Relaxed structures: amorphous SiO2/HfO2 with an oxide layer of 50% Al and 50% Mo

Each slab has the added oxide between SiO2 below and HfO2 above. Learned potentials melted, quenched and relaxed it. DFT then relaxed only its middle, for up to 12 steps.

A slab (Al4Hf24Mo4O114Si24), relaxed in r2SCAN:
170
Lattice="10.5 0 0 0 10.5 0 0 0 30" pbc="T T F"
O 9.739 0.756 5.426
O 1.187 9.284 5.555
O 8.251 6.157 5.837
O 9.006 8.667 5.753
O 8.738 3.546 5.852
Si 10.173 9.781 6.012
O 2.245 6.961 6.212
O 3.973 8.956 6.154
O 6.047 0.08 6.27
Si 9.345 2.083 6.336
O 5.645 2.652 6.362
O 3.972 4.904 6.361
O 6.487 8.022 6.423
Si 2.411 8.58 6.427
Si 8.047 7.609 6.55
Si 8.325 4.835 6.774
Si 5.438 9.182 6.83
O 3.032 2.526 6.88
O 0.265 2.458 7.002
Si 4.377 3.445 6.994
Si 6.451 1.424 7.074
Si 2.793 5.747 7.141
O 8.058 1.578 7.196
Si 1.647 2.975 7.635
O 1.712 4.614 7.612
O 6.914 4.845 7.621
O 10.213 9.863 7.633
O 9.506 5.06 7.886
O 2.159 9.079 7.963
O 8.411 7.379 8.159
O 3.34 6.514 8.453
O 5.422 9.258 8.473
O 5.941 1.275 8.607
O 4.755 3.789 8.554
O 0.404 7.352 8.556
Si 0.667 8.96 8.576
Si 9.608 6.411 8.785
Si 6.05 4.673 9.002
O 1.731 2.239 9.064
Si 6.052 10.394 9.466
O 5.588 6.097 9.654
Si 4.021 6.541 9.921
O 7.015 3.861 9.988
O 0.417 9.525 10.041
O 3.008 0.162 10.099
O 7.567 10.409 10.083
O 9.342 6.005 10.31
Si 2.301 1.592 10.445
O 3.722 8.021 10.536
O 3.469 5.358 10.893
O 5.277 10.167 10.856
Si 3.786 9.572 11.047
O 3.23 2.7 11.174
O 1.167 1.081 11.501
Si 0.315 10.199 11.499
Si 7.827 0.486 11.594
Si 6.962 3.568 11.574
O 7.404 2.03 11.78
Si 3.821 4.068 11.827
O 9.365 0.224 11.905
Si 8.905 5.94 11.856
O 5.436 3.855 12.046
O 8.044 4.615 12.23
O 8.027 7.286 12.167
O 0.656 8.899 12.448
O 3.338 9.741 12.58
O 10.252 6.134 12.734
O 5.335 7.725 12.846
O 7.074 10.101 12.751
Mo 6.872 8.314 13.184
O 3.167 4.344 13.263
Mo 0.569 7.527 13.738
O 2.213 7.186 14.037
O 4.796 0.841 14.068
Si 3.58 10.156 14.151
O 6.97 2.768 14.544
O 0.93 3.185 14.623
O 2.352 0.504 14.745
Si 3.525 4.569 14.834
O 7.208 8.156 14.844
O 10.442 8.626 14.944
O 4.661 5.664 15.031
O 4.048 8.926 15.041
Mo 5.534 1.984 15.31
O 3.759 2.946 15.319
Al 2.039 2.076 15.351
O 0.043 6.212 15.394
O 7.519 5.694 15.676
Al 7.471 3.961 15.836
O 2.406 5.191 15.836
Hf 0.482 4.354 16.108
Hf 3.614 7.183 16.056
O 5.931 0.831 16.448
O 9.044 3.438 16.409
Al 0.167 7.592 16.54
O 1.882 8.118 16.64
O 6.006 3.469 16.707
O 5.571 7.507 16.764
Mo 7.24 6.987 16.938
O 8.869 7.875 16.859
O 1.578 2.567 16.981
O 8.67 0.218 17.757
Hf 9.011 2.074 17.996
O 3.497 6.812 18.114
O 0.528 4.701 18.242
O 7.249 5.782 18.281
O 0.239 7.358 18.343
O 7.104 8.446 18.496
O 3.729 4.173 18.628
O 0.596 9.859 18.587
Hf 2.118 8.368 18.746
O 3.982 9.369 18.683
Hf 5.691 3.332 18.792
Hf 9.109 9.01 18.776
Hf 1.904 3.217 18.903
O 7.554 2.767 18.953
O 4.877 1.648 19.074
Al 5.524 8.596 19.246
O 10.483 2.174 19.279
Hf 3.751 5.782 19.899
Hf 0.173 5.908 19.922
O 2.322 1.606 20.001
O 5.45 7.006 20.02
O 9.003 7.261 20.041
Hf 3.95 0.328 20.163
Hf 0.548 0.498 20.248
O 2.037 6.939 20.173
O 5.68 4.547 20.44
Hf 7.399 6.182 20.421
O 1.958 4.493 20.497
O 9.032 4.828 20.542
O 2.165 9.653 20.54
O 9.277 9.968 20.51
O 5.607 9.734 20.578
O 0.349 2.735 22.163
O 3.873 2.735 22.165
O 7.362 2.733 22.168
O 0.363 7.985 22.161
O 3.883 7.987 22.158
O 7.373 7.984 22.163
O 0.364 0.013 22.354
O 3.869 0.014 22.352
O 7.367 0.014 22.36
O 0.366 5.26 22.361
O 3.871 5.262 22.361
O 7.367 5.263 22.367
Hf 2.116 4.154 22.645
Hf 2.118 9.404 22.638
Hf 5.62 9.399 22.642
Hf 9.115 9.399 22.644
Hf 5.619 4.149 22.654
Hf 9.113 4.148 22.651
Hf 0.36 1.486 23.746
Hf 3.865 1.485 23.746
Hf 0.369 6.738 23.747
Hf 3.874 6.74 23.746
Hf 7.363 1.486 23.753
Hf 7.372 6.74 23.753
O 2.108 2.784 24.113
O 5.613 2.782 24.131
O 9.107 2.783 24.129
O 2.124 8.038 24.11
O 5.624 8.036 24.121
O 9.12 8.035 24.124
O 2.114 0.345 24.164
O 5.611 0.339 24.169
O 9.116 0.34 24.171
O 2.12 5.598 24.17
O 5.619 5.594 24.178
O 9.122 5.592 24.175

A slab (Al4Hf24Mo4O114Si24), relaxed in r2SCAN:
170
Lattice="10.5 0 0 0 10.5 0 0 0 29" pbc="T T F"
O 0.157 7.94 5.024
O 8.508 2.124 5.057
O 2.84 7.321 5.107
O 8 7.351 5.068
O 0.565 1.267 5.212
O 2.162 9.77 5.221
O 5.884 2.443 5.296
O 5.411 6.386 5.272
O 3.276 1.653 5.428
O 7.429 4.682 5.425
O 9.048 9.944 5.423
Si 1.643 8.293 5.604
Si 9.534 1 5.69
Si 7.337 3.072 5.731
Si 6.974 6.236 5.744
Si 9.2 8.319 5.674
Si 1.981 0.748 5.837
Si 3.934 6.487 5.966
Si 4.66 1.943 6.246
O 3.195 5.057 6.191
O 4.979 0.571 7.062
O 1.437 8.235 7.201
O 9.583 1.3 7.293
O 7.467 2.858 7.338
O 4.41 3.12 7.336
O 7.012 6.582 7.345
O 9.196 7.953 7.277
O 4.149 7.168 7.408
O 1.915 0.639 7.482
Si 3.121 4.091 7.479
O 1.792 3.168 7.611
O 7.395 0.229 7.909
Si 8.22 1.629 8.097
Si 5.835 0.018 8.315
Si 8.152 7.243 8.305
Si 1.863 1.843 8.574
O 5.442 9.013 8.701
Si 4.372 7.798 8.849
Si 1.381 8.067 8.819
O 3.248 4.924 8.867
O 8.707 5.691 9.02
O 0.967 6.592 9.296
O 3.211 1.867 9.439
O 8.583 2.585 9.379
O 2.927 8.345 9.363
O 8.083 8.294 9.504
O 0.248 9.071 9.502
O 5.62 1.029 9.601
O 0.652 1.837 9.621
O 5.052 6.577 9.717
Si 8.616 4.198 9.796
O 5.172 3.667 9.955
Si 4.405 5.093 9.995
Si 4.603 2.143 10.233
O 10.239 4.205 10.421
Si 9.394 8.791 10.399
Al 0.107 6.032 10.677
Si 0.449 2.717 10.962
O 7.573 4.301 10.97
O 8.913 10.15 11.14
O 9.699 7.446 11.28
O 3.861 5.273 11.527
O 4.28 2.066 11.811
O 1.814 2.922 11.756
O 9.88 2.019 11.904
O 1.144 5.757 12.094
Si 8.762 0.878 12.22
O 7.409 1.797 12.23
O 2.873 8.029 12.415
Mo 2.762 6.264 12.617
O 2.454 0.453 12.744
Si 2.878 2.011 12.688
O 8.982 5.285 12.69
Mo 7.598 3.627 12.853
O 7.54 7.735 12.958
Al 3.272 9.544 13.324
O 6.106 4.187 13.374
Mo 8.926 6.903 13.438
O 4.949 9.571 13.544
O 9.042 0.316 13.674
O 10.461 7.898 13.714
O 2.908 2.704 14.136
O 2.993 5.859 14.222
O 8.494 3.413 14.297
Al 5.872 9.045 14.883
O 2.419 9.104 14.963
O 5.793 7.212 15.051
O 8.678 6.332 15.16
Al 0.71 8.499 15.153
O 7.557 9.349 15.227
Si 8.765 10.389 15.209
O 0.883 4.559 15.622
O 10.287 9.901 15.684
Hf 2.11 3.025 15.993
O 8.378 1.1 16.206
O 4.763 9.49 16.235
Si 3.219 9.79 16.301
O 2.65 0.805 16.398
Hf 9.947 5.447 16.45
O 0.619 7.23 16.358
O 0.469 2.161 16.589
Mo 5.433 6.62 16.689
O 3.75 6.603 16.848
O 6.151 5.027 17.155
Hf 0.792 0.489 17.506
O 2.415 9.123 17.641
O 2.891 3.734 17.689
O 9.056 3.976 17.731
O 6.242 7.805 17.812
Hf 8.324 2.065 17.862
O 10.137 9.232 18.149
O 6.366 2.526 18.246
O 10.087 6.161 18.44
Hf 1.003 7.587 18.357
O 9.86 1.239 18.828
O 2.224 6.301 19.139
O 1.81 0.773 19.172
Hf 6.262 4.398 19.182
O 4.49 0.4 19.258
O 7.588 0.508 19.25
Hf 2.839 4.521 19.481
O 4.9 5.798 19.493
O 7.623 5.824 19.643
Hf 9.519 4.67 19.662
Hf 2.917 9.81 19.71
Hf 9.286 9.977 19.719
Hf 6.204 7.412 19.75
Hf 5.925 1.395 19.87
O 7.984 3.29 20.129
O 0.913 3.885 20.052
O 4.688 3.226 20.158
O 4.526 8.458 20.226
O 7.928 8.535 20.205
O 1.075 8.679 20.159
O 2.737 4.692 21.805
O 6.234 4.699 21.802
O 9.735 4.693 21.8
O 2.738 9.941 21.803
O 6.235 9.948 21.8
O 9.732 9.944 21.801
O 2.735 2.163 21.996
O 6.234 2.171 21.994
O 9.736 2.167 21.996
O 2.734 7.413 21.998
O 6.235 7.421 22.001
O 9.735 7.416 21.991
Hf 0.986 3.28 22.286
Hf 4.484 3.284 22.285
Hf 7.985 3.285 22.283
Hf 0.985 8.53 22.283
Hf 4.483 8.533 22.288
Hf 7.985 8.535 22.284
Hf 2.734 0.694 23.388
Hf 6.234 0.698 23.384
Hf 9.733 0.695 23.386
Hf 2.734 5.944 23.389
Hf 6.234 5.947 23.389
Hf 9.734 5.946 23.383
O 0.984 1.842 23.815
O 4.484 1.843 23.812
O 7.983 1.845 23.809
O 0.984 4.65 23.757
O 4.486 4.652 23.76
O 7.985 4.652 23.757
O 0.982 7.093 23.812
O 4.482 7.093 23.816
O 7.987 7.095 23.811
O 0.983 9.9 23.754
O 4.486 9.902 23.761
O 7.985 9.903 23.759

A slab (Al4Hf24Mo4O114Si24), relaxed in r2SCAN:
170
Lattice="10.5 0 0 0 10.5 0 0 0 30" pbc="T T F"
O 2.934 7.616 5.238
O 2.021 5.082 5.391
O 2.283 10.496 5.606
O 10.009 3.853 5.757
O 4.697 5.555 5.796
Si 3.159 6.142 5.922
O 1.854 2.555 6.011
O 7.084 4.106 6.012
Si 2.674 8.983 6.12
Si 1.091 3.98 6.19
O 6.705 0.15 6.37
Si 2.622 1.268 6.59
O 4.266 1.364 6.577
Si 8.585 3.684 6.603
O 9.384 10.019 6.566
Si 6.032 5.204 6.686
O 4.204 9.258 6.697
O 8.49 2.088 6.947
O 6.965 6.523 6.939
Si 5.177 0.056 6.976
O 1.292 8.655 6.951
Si 8.154 0.487 7.098
O 9.471 7.399 7.17
Si 10.236 8.835 7.362
O 2.877 6.383 7.509
O 1.141 4.42 7.756
O 8.774 4.814 7.783
Si 8.352 6.4 7.802
O 2.164 1.002 8.149
O 5.543 4.683 8.159
O 5.476 10.496 8.539
Si 2.068 5.465 8.572
O 8.065 0.122 8.676
O 10.206 9.215 8.943
O 7.941 6.937 9.255
O 3.17 4.654 9.403
O 1.071 6.369 9.456
Si 4.777 4.762 9.579
Si 2.358 1.018 9.766
Si 9.123 10.106 9.795
Si 5.159 10.335 10.098
O 3.869 0.795 10.238
O 1.874 2.504 10.188
O 5.01 6.196 10.24
O 4.914 8.761 10.416
O 1.659 10.236 10.548
O 5.186 3.566 10.595
O 9.674 0.858 10.691
Si 8.224 7.425 10.764
O 8.538 9.016 10.831
Si 0.539 6.337 10.991
O 6.211 0.341 11.232
O 9.458 6.508 11.243
Si 5.314 7.41 11.229
O 0.925 4.832 11.489
Si 1.69 3.389 11.562
O 6.88 7.277 11.64
O 1.133 7.742 11.587
Si 1.478 9.29 11.848
Si 4.649 3.32 12.127
Si 10.145 1.21 12.227
O 3.106 3.782 12.232
O 0.859 2.275 12.388
O 4.632 1.803 12.639
O 4.419 7.324 12.573
O 0.279 10.148 12.716
Si 5.713 0.594 12.794
O 2.637 9.247 12.938
O 5.629 4.233 13.067
O 9.076 1.715 13.237
O 8.242 5.06 13.333
O 5.08 9.72 13.355
Si 3.988 8.568 13.537
O 6.736 1.039 13.876
Mo 7.022 4.465 14.301
Al 0.278 9.772 14.538
Al 8.174 1.354 14.721
O 0.137 8.047 14.794
O 3.84 8.049 15.053
O 9.287 10.473 15.133
O 1.608 0.064 15.265
O 7.927 3.201 15.341
O 3.115 4.6 15.334
O 5.436 2.952 15.402
O 6.64 5.713 15.476
O 10.124 5.52 15.882
Mo 3.925 3.409 16.199
Mo 10.232 7.129 16.343
O 1.837 6.971 16.481
O 8.492 7.587 16.512
O 7.633 1.093 16.573
O 2.828 2.091 16.626
Al 9.281 0.109 16.887
Mo 3.352 7.675 16.88
O 4.697 6.395 17.097
Hf 1.685 0.37 17.152
O 10.402 1.466 17.334
Hf 6.918 3.003 17.329
O 6.074 8.726 17.256
O 0.131 9.363 17.314
O 3.178 9.372 17.279
Hf 6.793 6.844 17.43
O 4.904 3.971 17.719
O 7.706 4.915 17.907
O 5.448 1.574 18.04
Hf 6.533 10.371 18.132
O 10.414 6.904 18.294
O 8.507 10.158 18.42
O 3.038 7.195 18.822
O 7.845 2.36 18.944
O 2.843 0.73 18.963
O 10.481 3.833 18.956
O 2.764 3.928 19.108
Hf 4.255 5.515 19.122
Hf 9.744 1.979 19.209
O 8.222 7.377 19.224
Hf 9.268 5.431 19.297
O 5.851 6.759 19.309
Hf 4.123 2.357 19.439
Hf 9.832 8.826 19.373
O 0.24 0.243 19.641
O 6.288 9.81 20.046
O 5.312 4.062 20.171
O 1.112 8.541 20.338
Al 2.497 7.48 20.63
Hf 1.971 10.458 20.602
Hf 1.391 3.959 20.659
Hf 6.861 7.866 20.729
O 8.18 5.033 20.938
O 3.118 5.779 20.866
O 5.128 1.619 21.004
O 2.648 2.18 21.007
O 0.153 5.555 20.958
O 3.55 8.93 20.974
O 8.632 9.302 21.027
O 10.398 2.434 21.087
Hf 6.55 4.239 21.778
Hf 6.585 0.433 21.864
O 5.718 6.243 21.907
O 7.51 2.406 22.055
O 8.112 7.31 22.281
O 2.581 0.186 22.491
O 6.108 8.878 22.493
O 0.092 0.161 22.615
O 2.216 4.042 22.617
O 2.435 7.302 22.631
Hf 3.792 2.05 22.753
Hf 9.398 1.907 22.906
O 4.841 3.868 22.906
Hf 3.735 5.663 22.931
Hf 9.431 5.73 22.871
O 10.478 7.52 22.869
Hf 4.023 9.087 22.94
O 10.087 3.826 23.11
O 5.019 0.51 23.178
O 8.091 0.323 23.274
Hf 9.094 9.029 23.276
O 7.522 5.242 23.651
Hf 6.649 7.106 23.73
O 4.653 7.253 23.991
Hf 1.399 0.259 24.204
Hf 1.223 3.875 24.311
Hf 1.338 7.413 24.33
O 2.611 2.091 24.416
O 0.107 1.909 24.598
O 2.604 5.517 24.639
O 2.692 9.138 24.57
O 0.128 5.7 24.651
O 7.924 8.233 24.681
O 0.165 9.17 24.755

A slab (Al4Hf24Mo4O114Si24), relaxed in r2SCAN:
170
Lattice="10.5 0 0 0 10.5 0 0 0 30" pbc="T T F"
O 0.076 7.246 5.347
O 2.615 6.814 5.523
O 3.907 4.44 5.927
O 7.717 6.801 5.876
O 5.443 2.107 6.013
O 1.752 9.341 5.989
O 6.523 4.466 6.064
Si 1.427 7.761 6.098
O 3.986 0.092 6.173
O 5.176 6.732 6.165
Si 9.23 7.217 6.276
Si 3.738 6.014 6.355
O 6.92 10.473 6.359
Si 5.208 3.607 6.49
O 9.103 8.836 6.462
Si 6.545 5.991 6.632
Si 5.449 0.635 6.693
Si 2.524 10.424 6.92
O 1.488 1.186 7.146
Si 8.323 10.082 7.13
O 9.348 0.839 7.332
O 9.539 5.99 7.32
O 10.342 3.313 7.36
O 1.266 7.563 7.715
Si 0.108 1.765 7.841
O 3.376 6.123 7.94
O 5.057 3.62 8.107
Si 10.142 4.735 8.141
O 5.37 0.556 8.312
O 6.45 5.825 8.283
O 2.964 9.984 8.439
O 7.96 9.428 8.556
Si 2.001 6.512 8.711
O 1.083 5.178 8.751
Si 5.653 4.68 9.17
Si 4.172 0.146 9.318
O 0.048 1.782 9.469
O 9.627 4.201 9.645
O 6.918 3.916 9.776
O 3.66 1.562 9.903
Si 8.508 9.133 10.029
O 2.201 7.103 10.189
O 10.033 9.535 10.212
Si 0.13 3.137 10.425
O 8.217 7.539 10.398
O 1.733 3.364 10.479
O 4.665 4.947 10.469
O 4.815 9.747 10.538
Si 2.666 2.14 11.043
O 7.488 9.966 10.978
O 8.072 2.319 11.267
Si 7.413 3.795 11.274
O 10.405 6.523 11.381
Si 1.325 7.285 11.549
Al 0.52 10.23 11.508
O 1.808 0.917 11.586
Si 8.822 6.623 11.577
Si 6.027 9.892 11.618
O 8.183 5.158 11.759
O 10.261 2.945 12.024
Si 4.64 4.198 11.952
O 3.622 2.963 12.09
O 1.265 8.765 12.075
O 6.141 3.724 12.285
Si 9.107 1.841 12.44
O 9.747 0.399 12.529
O 5.877 0.756 12.485
O 2.022 6.345 12.704
O 6.152 8.658 12.724
O 8.534 7.444 13.018
O 4.301 5.23 13.196
O 8.094 1.994 13.743
Si 6.656 1.198 13.839
Mo 7.462 8.448 14.128
Mo 3.068 6.175 14.201
O 2.232 8.119 14.498
O 7.069 10.231 14.518
O 5.643 2.006 14.758
O 2.265 5.092 15.239
O 6.574 7.384 15.154
O 1.714 0.639 15.327
O 4.25 6.987 15.273
O 8.815 8.652 15.497
O 10.329 2.675 15.579
Mo 1.894 9.357 15.715
O 7.369 3.787 16.021
O 3.55 2.802 16.474
Hf 5.568 2.807 16.548
Mo 9.029 3.413 16.541
Hf 1.738 2.288 16.556
O 0.56 8.809 16.614
O 3.334 9.333 16.811
O 9.76 4.974 16.855
Hf 5.221 7.735 16.953
Si 8.563 8.74 17.109
O 6.923 8.984 17.183
O 6.539 1.406 17.395
O 3.828 6.738 17.989
O 8.914 10.085 18.042
O 9.106 2.506 18.075
O 5.143 4.259 18.11
O 8.95 7.472 18.064
O 1.861 1.211 18.212
O 1.425 3.743 18.215
O 6.269 6.668 18.386
O 4.92 9.066 18.59
Hf 3.178 4.989 18.707
Hf 6.546 10.424 18.742
O 1.402 6.244 18.821
Hf 10.299 4.998 18.898
O 1.213 9.424 19.003
Hf 3.172 10.138 19.007
O 8.245 4.709 19.108
Al 6.476 4.948 19.142
O 4.836 0.979 19.32
Al 10.107 10.08 19.339
Hf 1.494 2.282 20.001
O 3.317 3.29 20.033
Hf 8.216 7.367 19.994
Hf 4.948 7.481 20.01
Hf 1.185 7.747 20.128
Hf 8.374 2.667 20.158
O 6.397 3.375 20.19
O 6.78 8.714 20.184
O 7.346 0.927 20.278
Al 4.863 2.448 20.33
O 10.331 3.537 20.301
O 3.142 8.514 20.274
O 10.21 1.008 20.357
O 9.803 8.692 20.367
O 3.564 5.904 20.457
O 10.061 6.226 20.524
O 2.763 0.768 20.625
O 6.564 6.07 20.617
O 1.417 2.059 22.183
O 4.907 2.059 22.183
O 8.413 2.055 22.18
O 1.42 7.307 22.164
O 4.903 7.307 22.165
O 8.413 7.301 22.162
O 1.415 4.777 22.376
O 4.915 4.778 22.376
O 8.415 4.772 22.366
O 1.418 10.031 22.366
O 4.913 10.032 22.366
O 8.415 10.027 22.359
Hf 6.665 5.889 22.65
Hf 10.165 5.888 22.649
Hf 6.665 0.645 22.658
Hf 10.166 0.644 22.659
Hf 3.165 0.65 22.663
Hf 3.164 5.894 22.654
Hf 8.415 8.553 23.745
Hf 1.415 3.308 23.77
Hf 4.915 3.308 23.769
Hf 8.415 3.305 23.766
Hf 1.417 8.555 23.75
Hf 4.913 8.556 23.751
O 3.164 2.012 24.145
O 6.665 2.009 24.136
O 10.165 2.007 24.138
O 3.163 7.262 24.129
O 6.663 7.26 24.116
O 10.166 7.257 24.117
O 3.165 4.457 24.189
O 6.668 4.454 24.188
O 10.161 4.453 24.187
O 3.165 9.704 24.182
O 6.667 9.7 24.177
O 10.164 9.698 24.175

A slab (Al4Hf24Mo4O114Si24), relaxed in r2SCAN:
170
Lattice="10.5 0 0 0 10.5 0 0 0 30" pbc="T T F"
O 3.533 9.895 5.446
O 1.272 0.677 5.535
O 3.287 2.171 5.502
O 3.229 7.18 5.796
O 9.991 2.781 5.889
Si 2.821 0.724 6.049
O 2.45 4.68 6.013
O 9.232 0.253 6.238
O 5.011 3.895 6.19
Si 0.002 1.269 6.296
O 7.404 2.807 6.346
Si 3.462 3.5 6.409
Si 3.416 8.642 6.477
Si 2.376 6.126 6.707
Si 8.826 3.444 6.817
O 8.62 5.064 6.916
O 0.836 6.633 6.869
Si 6.089 3.212 7.193
O 1.993 8.897 7.273
O 4.726 8.61 7.41
O 7.237 9.408 7.364
Si 8.752 9.887 7.538
O 6.768 6.92 7.609
O 3.221 0.674 7.655
O 9.786 8.64 7.71
Si 0.744 7.982 7.799
O 0.48 1.343 7.856
O 5.498 1.942 8.015
O 3.233 3.182 8.008
Si 7.53 5.58 8.032
Si 6.188 8.374 8.028
O 6.457 4.384 8.245
O 3.021 6.167 8.222
O 9.069 2.975 8.359
Si 3.953 1.817 8.557
O 8.807 0.345 8.857
Si 9.789 1.639 8.916
O 0.969 7.38 9.3
O 8.437 5.802 9.409
Si 2.465 6.833 9.615
O 6.151 8.522 9.613
O 3.733 1.629 10.094
O 3.2 8.202 10.12
O 10.325 1.881 10.397
Si 8.871 5.655 10.944
O 2.487 5.908 11.011
O 9.476 4.198 11.33
O 9.914 6.785 11.535
Si 4.058 1.195 11.594
O 4.97 5.649 11.555
Si 2.903 8.759 11.611
O 5.68 1.128 11.717
Si 9.712 2.629 11.69
O 3.403 10.238 11.822
O 7.586 5.929 11.871
O 8.287 1.885 12.044
O 1.308 8.595 12.051
O 6.325 3.612 12.224
Si 3.598 6.148 12.199
Si 6.747 2.09 12.437
Si 6.281 5.205 12.382
O 3.339 2.238 12.572
Si 0.262 7.533 12.648
O 3.649 7.718 12.619
O 0.281 2.409 12.85
Al 1.86 2.07 13.436
O 3.457 5.452 13.738
O 1.005 6.448 13.657
O 9.799 8.386 13.756
O 6.07 5.701 13.909
O 6.465 1.717 14.029
O 2.007 0.524 14.243
O 8.229 3.821 14.22
O 4.803 10.119 14.488
O 1.865 3.507 14.6
Si 4.75 5.72 14.827
O 8.011 10.471 14.924
Mo 1.42 5.151 14.954
Mo 9.314 9.361 15.233
Mo 5.986 0.589 15.409
O 4.533 7.146 15.497
O 10.299 4.958 15.596
Si 1.968 0.128 15.762
Mo 8.648 3.721 15.837
Al 4.481 8.811 15.761
O 4.829 4.504 15.861
O 9.845 2.359 15.983
O 0.295 10.182 15.995
O 2.864 9.385 16.335
O 4.925 1.679 16.372
O 2.255 5.61 16.435
O 7.287 2.454 16.528
O 8.617 8.444 16.492
O 5.987 9.5 16.508
O 1.957 1.447 16.695
Al 5.66 3.298 16.706
O 7.804 5.092 16.693
Al 0.165 1.489 17.291
O 9.264 0.792 18.24
O 0.721 2.942 18.271
O 6.127 3.689 18.358
O 6.395 7.149 18.415
O 1.137 0.142 18.542
O 1.193 7.317 18.451
O 3.69 7.276 18.49
O 6.708 0.208 18.645
O 3.396 3.713 18.558
O 8.782 3.714 18.622
Hf 2.466 5.646 18.593
O 8.889 7.127 18.627
O 3.715 0.193 18.673
Hf 7.508 8.794 18.656
Hf 7.611 2.014 18.82
Hf 7.649 5.483 18.802
Hf 2.419 1.875 18.881
Hf 2.386 8.974 18.894
O 0.925 5.288 19.874
Hf 10.27 3.582 20.02
Hf 4.895 3.729 20.043
Hf 5.038 7.168 20.022
Hf 10.32 7.151 20
Hf 5.147 0.217 20.067
Hf 10.265 0.199 20.076
O 6.163 5.399 20.242
O 6.163 8.884 20.21
O 6.157 2.046 20.267
O 0.918 8.933 20.346
O 8.846 9.083 20.281
O 0.999 1.882 20.448
O 3.608 5.509 20.413
O 8.869 1.901 20.507
O 3.684 1.982 20.514
O 8.943 5.43 20.51
O 3.643 8.898 20.507
O 4.783 7.197 22.147
O 4.781 0.198 22.15
O 10.033 0.189 22.165
O 4.782 3.696 22.151
O 10.035 3.69 22.167
O 10.034 7.192 22.168
O 2.254 0.192 22.346
O 2.257 3.696 22.349
O 2.254 7.195 22.344
O 7.507 0.202 22.357
O 7.508 3.698 22.356
O 7.511 7.2 22.356
Hf 3.374 1.945 22.632
Hf 3.373 5.447 22.631
Hf 3.373 8.945 22.629
Hf 8.625 8.951 22.65
Hf 8.625 1.948 22.651
Hf 8.626 5.448 22.652
Hf 0.792 0.191 23.744
Hf 6.033 0.2 23.739
Hf 0.794 3.692 23.746
Hf 6.035 3.699 23.739
Hf 0.793 7.193 23.746
Hf 6.035 7.2 23.736
O 10.002 1.942 24.12
O 4.744 1.952 24.107
O 9.998 5.441 24.125
O 4.742 5.452 24.105
O 4.742 8.95 24.103
O 9.998 8.948 24.123
O 1.944 1.942 24.163
O 7.185 1.952 24.174
O 1.94 5.446 24.164
O 7.182 5.45 24.169
O 1.942 8.94 24.164
O 7.182 8.951 24.169
